Relaxed structures from a DFT study of one N2 molecule in amorphous SiBCN with 8% H (modelled as Si28B24N54C8H10)

They can include metastable forms, forms that only their symmetry keeps from distorting, and reference structures, such as a clean host or a free molecule. Many lattices were held, and may come from another functional. Learned potentials proposed many of the starting structures, and made any amorphous part.

A cell of the film with one added N2 (24 B, 8 C, 10 H, 56 N and 28 Si atoms), relaxed in r2SCAN+rVV10:
126
Lattice="10.9012 0.1096 -0.1954 0.1128 10.5023 0.195 -0.1975 0.1943 11.1791" pbc="T T T"
N 1.063 0.581 0.015
B 7.392 7.029 0.037
B 2.432 1.247 0.052
Si 7.83 2.013 0.13
N 7.605 3.705 0.082
N 5.029 3.882 0.093
H 8.473 4.224 0.206
N 0.29 7.448 0.251
Si 3.372 3.785 0.483
B 9.868 7.225 0.636
N 10.835 3.111 0.708
B 1.648 7.619 0.796
Si 3.499 9.656 0.885
Si 9.991 1.556 0.961
N 2.737 2.309 1.011
N 7.093 5.988 0.975
Si 6.353 4.464 1.072
B 6.038 8.539 1.123
N 5.187 9.698 1.118
B 1.02 0.042 1.402
N 3.18 4.905 1.695
N 8.499 1.857 1.782
N 10.671 0.263 1.859
B 1.914 5.537 1.908
N 9.539 6.771 1.993
N 2.003 7.004 2.034
B 0.392 3.466 2.189
N 0.727 4.885 2.284
Si 7.822 6.705 2.338
N 6.696 8.059 2.327
C 2.535 10.393 2.33
Si 2.404 1.892 2.608
C 5.7 4.329 2.956
Si 10.71 6.034 3.143
H 6.569 8.688 3.114
N 8.79 9.344 3.06
B 8.425 2.027 3.197
Si 3.887 4.498 3.157
C 0.67 2.406 3.378
Si 10.721 0.899 3.461
N 3.486 2.774 3.597
Si 2.337 7.099 3.697
N 7.719 5.839 3.772
N 7.745 3.063 4.008
B 6.352 5.343 4.007
N 9.093 8.747 3.953
N 9.095 1.07 4.118
Si 2.877 9.992 4.07
Si 6.032 2.753 4.204
N 3.109 5.632 4.244
N 0.689 7.163 4.202
N 3.276 8.375 4.3
Si 8.522 4.475 4.487
C 10.304 4.715 4.526
N 6.436 0.981 4.739
N 1.231 10.428 4.668
N 3.871 0.368 4.925
B 7.976 0.595 5.023
B 3.435 3.009 5.047
H 3.973 8.132 4.998
Si 0.58 3.138 5.14
H 9.416 7.026 5.092
B 5.297 0.243 5.377
N 5.956 5.544 5.372
N 4.834 3.326 5.483
B 0.713 9.651 5.607
N 2.213 3.551 5.699
B 0.535 7.27 5.684
H 3.317 0.275 5.795
Si 2.614 5.252 5.906
N 10.018 6.851 5.908
B 4.979 4.678 6.001
B 9.927 5.338 6.006
N 8.294 4.92 6.246
N 1.646 6.591 6.379
N 7.677 7.821 6.483
C 8.546 10.32 6.528
N 0.052 2.038 6.571
Si 7.076 6.205 6.557
C 0.242 8.823 6.589
Si 9.412 8.299 6.842
N 5.562 9.932 6.799
N 4.024 5.295 6.897
Si 9.613 1.106 7.03
B 8.89 3.874 7.183
Si 7.159 9.336 7.237
H 7.516 2.258 7.34
C 10.323 4.445 7.27
N 8.504 2.503 7.402
H 2.497 0.776 7.79
B 0.08 2.951 7.779
B 1.59 6.634 7.784
N 2.715 10.262 7.912
N 6.249 5.955 8.073
Si 1.097 9.475 8.121
Si 4.37 9.653 8.086
Si 4.559 6.311 8.188
N 1.602 5.297 8.349
N 4.157 7.998 8.391
B 0.165 5.028 8.54
N 10.743 10.737 8.5
N 9.563 7.883 8.577
C 1.395 7.765 8.849
H 6.824 6.244 8.863
N 7.326 8.864 8.933
N 0.158 2.661 9.249
B 8.484 8.166 9.45
B 2.434 5.141 9.481
N 5.274 10.089 9.489
N 3.61 5.995 9.618
Si 10.596 1.221 9.707
N 10.56 5.478 9.682
Si 3.015 7.66 9.721
Si -0.066 7.132 9.778
B 6.228 9.036 9.806
H 5.048 4.248 10.292
N 2.009 4.269 10.496
N 9.083 1.434 10.61
Si 0.299 3.892 10.552
Si 4.959 0.467 10.712
N 3.276 0.708 10.678
N 8.542 7.604 10.842
N 6.09 1.672 10.942
N 6.146 8.185 10.975
H 5.521 2.548 11.069
N 2.618 8.459 11.25

A cell of the film with one added N2 (24 B, 8 C, 10 H, 56 N and 28 Si atoms), relaxed in r2SCAN+rVV10:
126
Lattice="10.9012 0.1096 -0.1954 0.1128 10.5023 0.195 -0.1975 0.1943 11.1791" pbc="T T T"
N 1.002 0.593 0.063
B 2.371 1.259 0.11
Si 7.778 2.08 0.148
B 7.314 7.057 0.116
N 2.795 8.278 0.144
N 7.564 3.786 0.193
N 4.984 3.923 0.186
H 8.442 4.283 0.344
N 0.253 7.462 0.305
Si 3.321 3.803 0.565
B 9.829 7.228 0.681
N 10.764 3.121 0.751
B 1.612 7.641 0.869
Si 3.503 9.673 0.948
Si 9.928 1.543 0.987
N 2.668 2.32 1.076
N 6.96 6.088 1.137
B 6.18 8.719 1.123
Si 6.298 4.516 1.184
N 5.21 9.791 1.167
B 1.066 10.518 1.631
N 8.426 1.845 1.797
N 3.142 4.929 1.777
N 10.588 0.221 1.879
B 1.876 5.56 1.987
N 9.537 6.775 2.046
N 1.96 7.036 2.124
N 7.188 8.427 2.144
B 0.311 3.48 2.232
N 0.69 4.888 2.342
Si 7.853 6.825 2.391
C 2.465 10.363 2.386
Si 2.271 1.918 2.663
H 7.354 9.187 2.798
C 5.643 4.312 3.057
B 8.355 1.994 3.212
Si 3.818 4.509 3.248
Si 10.659 6.028 3.201
C 0.534 2.404 3.417
Si 10.613 0.859 3.479
N 3.342 2.793 3.666
H 4.348 0.914 3.786
N 7.647 5.912 3.822
Si 2.211 7.115 3.809
N 5.327 7.709 3.905
N 7.759 3.079 4.036
N 8.973 0.942 4.088
B 6.302 5.347 4.083
Si 2.768 9.987 4.148
Si 6.053 2.779 4.323
N 3.023 5.651 4.325
N 0.564 7.176 4.263
Si 8.476 4.525 4.513
N 5.869 8.511 4.455
N 4.08 0.296 4.553
C 10.25 4.739 4.581
N 2.949 8.399 4.622
N 1.144 10.497 4.736
N 6.441 1.035 4.857
B 7.923 0.541 5.058
B 3.338 3.032 5.112
H 9.317 7.05 5.14
Si 0.489 3.137 5.189
B 5.282 0.216 5.386
H 3.59 8.168 5.372
N 4.747 3.312 5.545
N 5.927 5.483 5.463
B 0.438 7.293 5.747
B 0.654 9.68 5.66
N 2.122 3.557 5.77
Si 2.525 5.257 5.986
N 9.922 6.885 5.959
B 4.91 4.659 6.076
B 9.859 5.364 6.06
N 8.251 4.928 6.292
N 1.531 6.579 6.446
N -0.033 2.043 6.612
Si 7.025 6.191 6.642
N 7.599 7.812 6.556
C 0.18 8.829 6.624
C 8.489 10.284 6.589
N 5.47 9.945 6.831
Si 9.335 8.337 6.902
N 3.956 5.31 6.951
Si 9.539 1.104 7.086
B 8.842 3.877 7.224
C 10.274 4.462 7.317
Si 7.069 9.332 7.287
H 7.451 2.273 7.396
N 8.442 2.508 7.447
H 2.42 0.763 7.547
B 0.022 2.962 7.82
B 1.525 6.645 7.848
N 2.639 10.26 7.906
N 6.187 5.937 8.15
Si 4.284 9.679 8.105
Si 4.5 6.323 8.246
Si 1.04 9.487 8.154
N 1.559 5.308 8.416
N 4.103 8.015 8.438
N 10.682 10.748 8.542
B 0.119 5.038 8.594
N 9.504 7.902 8.635
C 1.348 7.787 8.906
H 6.754 6.212 8.951
N 7.254 8.866 8.98
N 0.122 2.68 9.29
B 8.413 8.158 9.501
N 5.195 10.108 9.52
B 2.387 5.16 9.553
Si 10.785 7.262 9.634
Si 10.546 1.242 9.74
N 10.511 5.493 9.732
N 3.563 6.013 9.682
Si 2.972 7.681 9.781
B 6.146 9.047 9.836
H 4.981 4.356 10.394
N 9.024 1.475 10.625
Si 0.25 3.908 10.603
N 1.96 4.295 10.575
Si 4.915 0.532 10.722
N 3.226 0.73 10.743
N 6.046 1.757 10.888
N 8.476 7.574 10.89
N 6.072 8.212 11.014
H 5.476 2.628 11.053

A cell of the film with one added N2 (24 B, 8 C, 10 H, 56 N and 28 Si atoms), relaxed in r2SCAN+rVV10:
126
Lattice="10.9012 0.1096 -0.1954 0.1128 10.5023 0.195 -0.1975 0.1943 11.1791" pbc="T T T"
N 1.009 0.517 -0.006
B 2.382 1.18 0.031
Si 7.789 1.99 0.097
N 7.583 3.696 0.124
N 5.004 3.866 0.135
B 7.348 7.013 0.072
N 0.261 7.4 0.245
H 8.462 4.194 0.26
Si 3.338 3.724 0.493
B 9.838 7.207 0.64
N 10.777 3.034 0.692
B 1.624 7.555 0.797
Si 9.944 1.454 0.927
Si 3.483 9.606 0.863
N 2.692 2.236 0.995
Si 6.33 4.45 1.112
N 7.026 6.008 1.055
B 6.093 8.613 1.142
N 5.175 9.723 1.11
B 1.079 10.442 1.561
N 8.445 1.754 1.742
N 3.132 4.817 1.724
B 1.867 5.456 1.914
N 9.526 6.799 2.023
N 1.968 6.925 2.034
N 10.719 10.637 2.014
B 0.312 3.397 2.175
N 0.662 4.818 2.269
N 6.877 8.229 2.32
C 2.477 10.303 2.3
Si 7.824 6.757 2.373
Si 2.3 1.829 2.583
C 5.676 4.248 2.977
Si 10.681 6 3.134
H 6.885 8.929 3.058
B 8.397 1.905 3.156
Si 3.848 4.407 3.175
Si 10.672 0.759 3.422
C 0.571 2.318 3.357
N 3.386 2.686 3.594
H 4.426 0.821 3.678
Si 2.288 7.018 3.708
N 7.682 5.811 3.766
N 9.031 0.865 4.04
N 7.796 2.996 3.971
B 6.322 5.29 4.005
Si 2.853 9.873 4.032
Si 6.089 2.708 4.24
N 3.055 5.548 4.245
N 0.647 7.127 4.196
N 4.161 0.188 4.433
Si 8.513 4.44 4.449
N 3.177 8.271 4.401
C 10.286 4.681 4.517
N 1.231 10.366 4.654
N 6.489 0.956 4.793
H 4.066 8.047 4.838
B 7.972 0.465 5
B 3.375 2.961 5.031
Si 0.523 3.066 5.12
H 9.35 6.987 5.061
N 4.786 3.28 5.445
N 5.916 5.492 5.362
B 5.444 10.619 5.49
B 0.711 9.594 5.602
N 2.16 3.48 5.695
B 0.484 7.229 5.678
Si 2.55 5.188 5.908
N 9.955 6.82 5.88
B 4.926 4.634 5.974
B 9.886 5.298 5.99
N 8.254 4.855 6.219
N 1.564 6.508 6.382
N -0.003 1.977 6.548
Si 7.038 6.139 6.548
N 7.628 7.751 6.46
C 8.519 10.208 6.535
C 0.202 8.762 6.562
N 5.497 9.826 6.732
Si 9.359 8.27 6.83
N 3.976 5.248 6.873
Si 9.568 1.033 7.02
B 8.851 3.811 7.155
Si 7.091 9.247 7.219
H 7.474 2.192 7.308
C 10.282 4.395 7.253
H 2.43 0.644 7.405
N 8.462 2.436 7.373
B 0.038 2.897 7.757
B 1.542 6.563 7.784
N 2.655 10.154 7.817
N 4.207 2.064 7.909
Si 4.308 9.592 8.022
N 6.206 5.872 8.06
Si 1.06 9.402 8.094
Si 4.517 6.251 8.179
N 1.57 5.224 8.351
N 4.128 7.937 8.393
B 0.127 4.965 8.535
N 10.707 10.676 8.476
N 4.198 2.94 8.596
N 9.517 7.829 8.568
C 1.358 7.702 8.844
H 6.781 6.133 8.86
N 7.258 8.774 8.917
N 0.131 2.61 9.229
B 8.431 8.097 9.439
N 5.22 10.035 9.448
B 2.398 5.084 9.49
N 3.576 5.932 9.613
Si 10.791 7.188 9.577
Si 10.556 1.168 9.675
N 10.517 5.421 9.673
Si 2.985 7.6 9.714
B 6.17 8.986 9.796
H 5.008 4.249 10.335
Si 0.258 3.835 10.546
N 1.964 4.232 10.521
N 3.225 0.649 10.645
N 9.035 1.389 10.565
Si 4.918 0.445 10.66
N 8.502 7.548 10.843
N 6.05 1.668 10.857
H 5.485 2.539 11.036
N 6.12 8.187 11.007
N 2.603 8.393 11.252

A cell of the film (24 B, 8 C, 10 H, 54 N and 28 Si atoms), relaxed in r2SCAN+rVV10:
124
Lattice="10.9012 0.1096 -0.1954 0.1128 10.5023 0.195 -0.1975 0.1943 11.1791" pbc="T T T"
N 1.033 0.573 0.026
B 2.404 1.239 0.064
Si 7.811 2.046 0.128
B 7.364 7.068 0.109
N 2.824 8.257 0.108
N 7.605 3.752 0.165
N 5.022 3.916 0.153
H 8.483 4.251 0.307
N 0.282 7.455 0.286
Si 3.359 3.773 0.526
N 10.798 3.088 0.726
B 9.856 7.259 0.679
B 1.647 7.61 0.836
Si 3.508 9.669 0.888
Si 9.963 1.508 0.962
N 2.715 2.288 1.035
Si 6.346 4.5 1.145
N 7.035 6.063 1.092
N 5.201 9.791 1.133
B 6.113 8.675 1.172
B 1.101 10.497 1.592
N 8.464 1.806 1.775
N 3.152 4.862 1.761
N 10.63 0.189 1.851
B 1.888 5.507 1.949
N 9.539 6.85 2.061
N 1.997 6.974 2.068
B 0.332 3.451 2.21
N 0.681 4.872 2.304
C 2.5 10.355 2.328
Si 7.834 6.81 2.412
N 6.893 8.287 2.352
Si 2.321 1.881 2.624
C 5.689 4.289 3.017
H 6.906 8.989 3.088
B 8.417 1.957 3.191
Si 3.862 4.449 3.215
Si 10.698 6.052 3.171
C 0.59 2.372 3.392
Si 10.695 0.811 3.455
N 3.404 2.732 3.642
H 4.463 0.851 3.69
Si 2.313 7.063 3.746
N 7.687 5.863 3.805
N 7.816 3.046 4.01
B 6.332 5.328 4.049
N 9.055 0.915 4.072
Si 2.877 9.92 4.058
N 0.671 7.176 4.23
Si 6.109 2.746 4.286
N 3.079 5.594 4.288
N 3.197 8.32 4.437
N 4.192 0.228 4.451
Si 8.528 4.494 4.486
C 10.302 4.735 4.552
N 1.256 10.417 4.683
N 6.517 0.996 4.82
H 4.093 8.1 4.862
B 7.998 0.51 5.03
B 3.394 2.999 5.084
H 9.376 7.046 5.096
Si 0.541 3.12 5.156
B 5.356 0.162 5.321
N 5.932 5.514 5.411
N 4.808 3.295 5.511
B 0.739 9.649 5.635
N 2.176 3.528 5.737
B 0.511 7.281 5.712
N 9.98 6.878 5.915
B 4.948 4.651 6.037
Si 2.574 5.232 5.954
B 9.904 5.355 6.026
N 8.277 4.911 6.255
N 1.592 6.562 6.417
N 7.647 7.801 6.494
N 0.011 2.033 6.582
Si 7.055 6.189 6.584
C 0.232 8.82 6.599
C 8.544 10.257 6.568
N 5.519 9.883 6.765
N 3.995 5.272 6.931
Si 9.385 8.326 6.866
Si 9.587 1.089 7.054
B 8.871 3.865 7.191
C 10.301 4.452 7.29
Si 7.114 9.299 7.252
H 7.491 2.25 7.358
N 8.481 2.49 7.409
H 2.474 0.742 7.525
B 0.056 2.953 7.791
B 1.563 6.624 7.819
N 2.69 10.236 7.869
N 6.228 5.937 8.1
Si 1.089 9.471 8.129
Si 4.332 9.645 8.057
Si 4.537 6.302 8.213
N 1.584 5.288 8.389
N 4.145 7.991 8.421
N 10.729 10.734 8.51
B 0.144 5.024 8.572
N 9.539 7.884 8.605
H 6.798 6.237 8.89
C 1.38 7.766 8.879
N 7.281 8.829 8.951
N 0.147 2.666 9.262
B 2.417 5.137 9.522
B 8.452 8.151 9.476
N 5.243 10.094 9.475
N 3.595 5.988 9.648
Si 10.577 1.225 9.709
N 10.54 5.478 9.713
Si 3.006 7.657 9.749
Si -0.086 7.137 9.81
B 6.193 9.045 9.828
H 5.021 4.336 10.358
N 1.991 4.273 10.545
N 9.056 1.443 10.6
Si 0.279 3.888 10.579
Si 4.939 0.513 10.679
N 3.247 0.715 10.668
N 6.076 1.732 10.866
N 8.52 7.601 10.881
H 5.511 2.606 11.03
N 6.139 8.244 11.039

A cell of the film with one added N2 (24 B, 8 C, 10 H, 56 N and 28 Si atoms), relaxed in r2SCAN+rVV10:
126
Lattice="10.9703 0.2068 0.0665 0.2069 11.0566 -0.1775 0.0675 -0.1808 11.4606" pbc="T T T"
Si 3.738 2.138 0.033
B 9.993 6.778 -0.017
H 2.226 0.413 0.096
B 4.809 7.307 0.113
Si 7.475 7.026 0.253
H 7.697 10.561 0.487
N 8.968 4.256 0.58
N 1.979 6.038 0.642
N 6.883 2.05 0.847
Si 3.364 4.999 0.846
N 4.841 5.973 0.888
B 10.239 4.78 1.125
N 10.474 6.226 1.264
Si 7.926 3.24 1.391
N 0.11 3.494 1.539
B 6.083 5.564 1.648
B 0.888 6.042 1.627
N 4.137 2.093 1.709
B 1.419 3.305 2.037
C 7.252 6.516 1.977
Si 5.745 2.315 2.094
N 6.366 4.059 2.17
N 2.78 4.199 2.282
N 8.906 2.521 2.629
H 1.522 1.234 2.743
N 1.87 2.178 2.679
B 10.107 3.364 2.706
B 3.264 2.716 2.83
H 4.327 9.832 2.803
N 1.197 5.808 3.064
H 6.665 4.311 3.155
B 2.595 5.382 3.236
N 4.496 10.671 3.359
C 6.222 1.426 3.644
B 5.946 10.992 3.581
N 10.213 4.308 3.744
Si 7.245 6.711 3.829
Si 8.072 1.712 3.946
B 0.515 4.864 3.953
N 5.548 7.359 4.041
N 3.751 2.971 4.248
N 3.539 5.644 4.319
N 6.647 10.015 4.389
N 8.642 0.176 4.49
N 7.332 5.073 4.502
B 4.725 6.355 4.736
B 3.987 10.581 4.731
Si 8.898 4.39 4.822
Si 4.946 2.019 4.949
H 9.536 0.275 4.972
Si 5.527 8.782 4.986
B 7.925 10.38 5.035
N 1.302 4.322 5.088
N 8.29 2.814 5.256
Si 3.014 4.184 5.274
N 8.181 7.317 5.304
N 3.797 9.269 5.308
H 8.415 8.299 5.419
N 4.031 0.705 5.744
N 0.478 8.99 5.723
N 9.852 5.369 5.925
N 0.823 7.95 5.917
Si 6.462 4.742 6.001
N 5.308 6.016 6.07
C 5.835 2.991 6.205
B 7.298 2.44 6.299
Si 0.207 4.245 6.4
N 8.253 9.942 6.383
H 9.112 10.359 6.736
Si 8.798 6.396 6.765
C 5.754 8.58 6.795
N 10.426 2.995 7.004
N 3.322 4.083 7.005
B 3.667 0.69 7.125
B 5.646 7.048 7.069
Si 3.937 9.075 7.054
C 7.689 4.928 7.429
N 7.87 1.927 7.495
Si 4.685 3.149 7.648
Si 7.04 9.605 7.594
H 0.603 0.969 7.738
Si 8.854 3.335 7.731
N 3.294 10.62 7.698
C 0.954 4.695 8.039
N 4.052 1.625 8.145
B 2.513 4.754 8.065
N 9.643 7.117 8.15
N 3.436 7.904 8.222
N 6.327 0.117 8.321
N 5.551 6.531 8.443
Si 0.161 2.92 8.532
B 7.234 1.242 8.565
B 4.133 6.633 8.633
N 0.904 1.321 8.655
Si 6.577 5.232 8.937
Si 10.989 6.289 8.965
N 7.556 8.859 9.078
Si 4.846 0.367 9.182
C 5.431 3.78 9.227
Si 2.025 0.212 9.342
N 9.55 3.411 9.301
C 3.265 5.463 9.305
Si 9.093 8.245 9.445
N 10.4 9.407 9.448
B 0.783 8.768 9.603
H 10.185 10.394 9.555
N 1.011 7.312 9.704
Si 3.484 8.832 9.731
N 1.923 9.662 9.752
N 4.866 9.854 9.786
N 7.304 1.795 9.902
B 6.048 2.516 9.901
B 4.101 4.276 9.907
Si 8.997 4.573 10.42
N 7.519 5.486 10.355
N 10.345 5.625 10.386
Si 6.403 9.258 10.392
Si 2.317 6.533 10.536
N 5.195 1.459 10.566
N 2.576 0.92 10.855
N 3.627 7.64 10.955
B 6.729 0.988 11.134
N 3.565 3.617 11.095
N 9.048 7.615 11.143
N 7.054 10.585 11.248
N 6.133 7.797 11.282

A cell of the film with one added N2 (24 B, 8 C, 10 H, 56 N and 28 Si atoms), relaxed in r2SCAN+rVV10:
126
Lattice="10.9703 0.2068 0.0665 0.2069 11.0566 -0.1775 0.0675 -0.1808 11.4606" pbc="T T T"
Si 3.739 2.143 0.04
B 9.993 6.783 -0.01
H 2.231 0.417 0.104
B 4.809 7.312 0.119
Si 7.474 7.031 0.259
H 7.686 10.561 0.499
N 8.969 4.258 0.585
N 1.98 6.039 0.647
N 6.886 2.05 0.857
Si 3.364 5.002 0.851
N 4.84 5.977 0.893
B 10.24 4.782 1.131
N 10.475 6.226 1.269
Si 7.928 3.242 1.397
N 0.112 3.496 1.545
N 0.747 9.082 1.516
B 0.889 6.047 1.633
N 4.138 2.097 1.715
B 6.083 5.568 1.653
B 1.421 3.308 2.044
C 7.252 6.521 1.983
N 0.951 10.051 2.022
Si 5.746 2.318 2.1
N 6.367 4.063 2.175
N 2.782 4.203 2.288
N 8.909 2.521 2.635
H 1.523 1.237 2.748
N 1.871 2.181 2.687
B 10.11 3.366 2.712
B 3.264 2.72 2.836
H 4.322 9.841 2.803
N 1.198 5.812 3.069
H 6.665 4.316 3.16
B 2.596 5.385 3.242
N 4.494 10.677 3.363
C 6.222 1.43 3.65
B 5.943 10.996 3.586
N 10.213 4.311 3.75
Si 7.244 6.715 3.835
Si 8.072 1.716 3.951
B 0.516 4.869 3.958
N 5.545 7.362 4.047
N 3.751 2.973 4.255
N 3.538 5.646 4.327
N 6.644 10.018 4.393
N 8.64 0.177 4.492
N 7.332 5.077 4.508
B 4.724 6.358 4.742
B 3.981 10.585 4.734
Si 8.898 4.395 4.827
H 9.532 0.284 4.976
Si 4.946 2.021 4.956
Si 5.52 8.786 4.99
B 7.921 10.382 5.039
N 1.302 4.327 5.095
N 8.29 2.817 5.261
Si 3.015 4.186 5.281
N 8.179 7.321 5.308
N 3.786 9.272 5.308
H 8.427 8.301 5.416
N 4.031 0.706 5.751
N 9.853 5.373 5.932
Si 6.462 4.747 6.008
N 5.307 6.02 6.077
C 5.835 2.994 6.213
B 7.299 2.445 6.306
Si 0.207 4.249 6.407
N 8.249 9.946 6.386
H 9.106 10.365 6.744
Si 8.801 6.405 6.769
C 5.744 8.588 6.8
N 10.427 3 7.012
N 3.321 4.082 7.013
B 3.663 0.688 7.131
B 5.642 7.055 7.075
Si 3.921 9.079 7.055
C 7.69 4.936 7.436
N 7.873 1.933 7.502
Si 7.036 9.608 7.598
H 0.609 0.983 7.747
Si 4.686 3.148 7.655
Si 8.854 3.342 7.738
N 3.275 10.623 7.696
C 0.954 4.702 8.045
B 2.514 4.757 8.072
N 4.055 1.622 8.152
N 9.65 7.129 8.151
N 3.43 7.908 8.228
N 6.333 0.122 8.331
N 5.549 6.538 8.449
Si 0.161 2.928 8.54
B 7.239 1.247 8.573
B 4.131 6.638 8.638
N 0.906 1.332 8.667
Si 6.576 5.239 8.942
Si 10.99 6.297 8.971
N 7.555 8.86 9.08
Si 4.855 0.375 9.193
C 5.432 3.784 9.232
Si 2.026 0.217 9.348
N 9.549 3.419 9.308
C 3.265 5.468 9.313
Si 9.094 8.252 9.452
N 10.399 9.415 9.464
B 0.782 8.774 9.615
H 10.184 10.403 9.569
N 1.01 7.318 9.714
Si 3.482 8.837 9.735
N 1.922 9.668 9.763
N 4.865 9.859 9.786
N 7.307 1.801 9.91
B 6.051 2.523 9.909
B 4.101 4.28 9.913
Si 8.996 4.579 10.427
N 7.517 5.492 10.361
N 10.343 5.633 10.391
Si 6.403 9.261 10.394
Si 2.316 6.539 10.545
N 5.198 1.466 10.574
N 2.579 0.923 10.861
N 3.626 7.647 10.963
B 6.732 0.992 11.142
N 3.565 3.62 11.1
N 9.047 7.62 11.15
N 7.056 10.588 11.25
N 6.132 7.803 11.288

A cell of the film with one added N2 (24 B, 8 C, 10 H, 56 N and 28 Si atoms), relaxed in r2SCAN+rVV10:
126
Lattice="10.9703 0.2068 0.0665 0.2069 11.0566 -0.1775 0.0675 -0.1808 11.4606" pbc="T T T"
Si 3.737 2.149 0.03
B 9.991 6.788 -0.023
H 2.225 0.423 0.102
B 4.808 7.318 0.109
Si 7.473 7.038 0.249
H 7.727 10.576 0.448
N 8.967 4.266 0.575
N 1.977 6.049 0.638
N 6.882 2.061 0.843
Si 3.362 5.01 0.842
N 4.839 5.983 0.883
B 10.239 4.789 1.12
N 10.172 10.726 1.151
N 10.473 6.235 1.258
N 0.29 10.607 1.3
Si 7.923 3.252 1.386
N 0.109 3.502 1.535
B 6.082 5.575 1.644
B 0.887 6.053 1.623
N 4.137 2.105 1.705
B 1.419 3.315 2.034
C 7.25 6.528 1.973
Si 5.745 2.326 2.09
N 6.365 4.071 2.166
N 2.779 4.211 2.279
N 8.903 2.535 2.628
H 1.538 1.236 2.709
N 1.871 2.187 2.676
B 10.106 3.377 2.703
B 3.264 2.728 2.826
H 4.314 9.856 2.792
N 1.196 5.819 3.059
H 6.663 4.323 3.151
B 2.593 5.394 3.232
N 4.493 10.686 3.358
C 6.22 1.439 3.64
B 5.942 11.004 3.577
N 10.211 4.322 3.74
Si 7.242 6.724 3.825
Si 8.067 1.727 3.943
B 0.514 4.878 3.949
N 5.544 7.372 4.037
N 3.749 2.982 4.244
N 3.536 5.656 4.315
N 6.643 10.027 4.386
N 8.638 0.191 4.489
N 7.33 5.086 4.497
B 4.722 6.367 4.732
B 3.981 10.595 4.728
Si 8.895 4.404 4.817
Si 4.943 2.031 4.946
H 9.525 0.304 4.982
Si 5.519 8.795 4.981
B 7.92 10.392 5.032
N 1.3 4.335 5.084
N 8.288 2.828 5.253
Si 3.012 4.196 5.27
N 8.179 7.329 5.298
N 3.786 9.283 5.305
H 8.426 8.308 5.407
N 4.028 0.717 5.743
N 9.851 5.379 5.923
Si 6.46 4.755 5.997
N 5.305 6.028 6.066
C 5.833 3.004 6.202
B 7.295 2.453 6.296
Si 0.205 4.254 6.397
N 8.249 9.953 6.379
H 9.106 10.37 6.737
Si 8.799 6.411 6.759
C 5.746 8.593 6.791
N 10.425 3.004 7.002
N 3.32 4.095 7.001
Si 3.927 9.086 7.049
B 3.666 0.703 7.124
B 5.642 7.061 7.065
C 7.688 4.942 7.426
N 7.868 1.937 7.49
Si 4.683 3.161 7.644
Si 7.034 9.616 7.59
H 0.607 0.986 7.74
Si 8.852 3.346 7.727
N 3.294 10.634 7.699
C 0.952 4.707 8.035
N 4.05 1.64 8.142
B 2.511 4.765 8.061
N 9.648 7.134 8.141
N 3.429 7.915 8.219
N 6.322 0.128 8.315
N 5.547 6.544 8.439
Si 0.158 2.933 8.531
B 7.23 1.253 8.56
B 4.129 6.644 8.629
N 0.903 1.336 8.659
Si 6.574 5.245 8.933
Si 10.987 6.302 8.961
N 7.553 8.87 9.072
Si 4.842 0.377 9.177
C 5.429 3.792 9.224
Si 2.024 0.225 9.345
N 9.546 3.422 9.297
C 3.262 5.474 9.302
Si 9.092 8.258 9.44
N 10.399 9.42 9.448
H 10.184 10.409 9.539
B 0.781 8.78 9.599
N 1.007 7.324 9.705
Si 3.481 8.843 9.728
N 1.92 9.674 9.749
N 4.863 9.865 9.782
N 7.301 1.806 9.897
B 6.045 2.527 9.897
B 4.098 4.287 9.903
Si 8.994 4.584 10.416
N 7.516 5.498 10.351
N 10.341 5.636 10.38
Si 6.4 9.271 10.388
Si 2.315 6.545 10.533
N 5.193 1.469 10.563
N 2.573 0.929 10.858
N 3.625 7.651 10.951
B 6.724 0.999 11.129
N 3.561 3.627 11.09
N 9.047 7.627 11.138
N 7.052 10.596 11.242
N 6.131 7.808 11.278
